Relaxed crystal structures

Sc2Pd3Si2 (Pbam), relaxed in r2SCAN:
{"group": "Pbam", "cell": {"a": 6.406, "b": 8.733, "c": 4.032}, "sites": [["Sc", "4g", 0.1087, 0.3288, 0], ["Pd", "2a", 0, 0, 0], ["Pd", "4h", 0.1917, 0.5848, 0.5], ["Si", "4h", 0.0759, 0.8529, 0.5]]}

Sc9Ni5Ge8 (Immm), relaxed in r2SCAN:
{"group": "Immm", "cell": {"a": 3.926, "b": 8.983, "c": 21.049}, "sites": [["Sc", "2a", 0, 0, 0], ["Sc", "4j", 0.5, 0, 0.2253], ["Sc", "4j", 0.5, 0, 0.3884], ["Sc", "8l", 0, 0.2995, 0.4145], ["Ni", "2c", 0.5, 0.5, 0], ["Ni", "8l", 0, 0.2261, 0.1946], ["Ge", "4g", 0, 0.3223, 0], ["Ge", "4i", 0, 0, 0.1323], ["Ge", "8l", 0, 0.1402, 0.305]]}

Sc3Cu4Ge4 (Immm), relaxed in PBEsol:
{"group": "Immm", "cell": {"a": 3.975, "b": 6.464, "c": 13.197}, "sites": [["Sc", "2a", 0, 0, 0], ["Sc", "4j", 0.5, 0, 0.3734], ["Cu", "8l", 0, 0.3063, 0.328], ["Ge", "4h", 0, 0.1941, 0.5], ["Ge", "4i", 0, 0, 0.2172]]}

Sc6NiTe2 (P-62m), relaxed in r2SCAN:
{"group": "P-62m", "cell": {"a": 7.75, "c": 3.747}, "sites": [["Sc", "3f", 0.3918, 0, 0], ["Sc", "3g", 0.7632, 0, 0.5], ["Ni", "1a", 0, 0, 0], ["Te", "2d", "1/3", "2/3", 0.5]]}
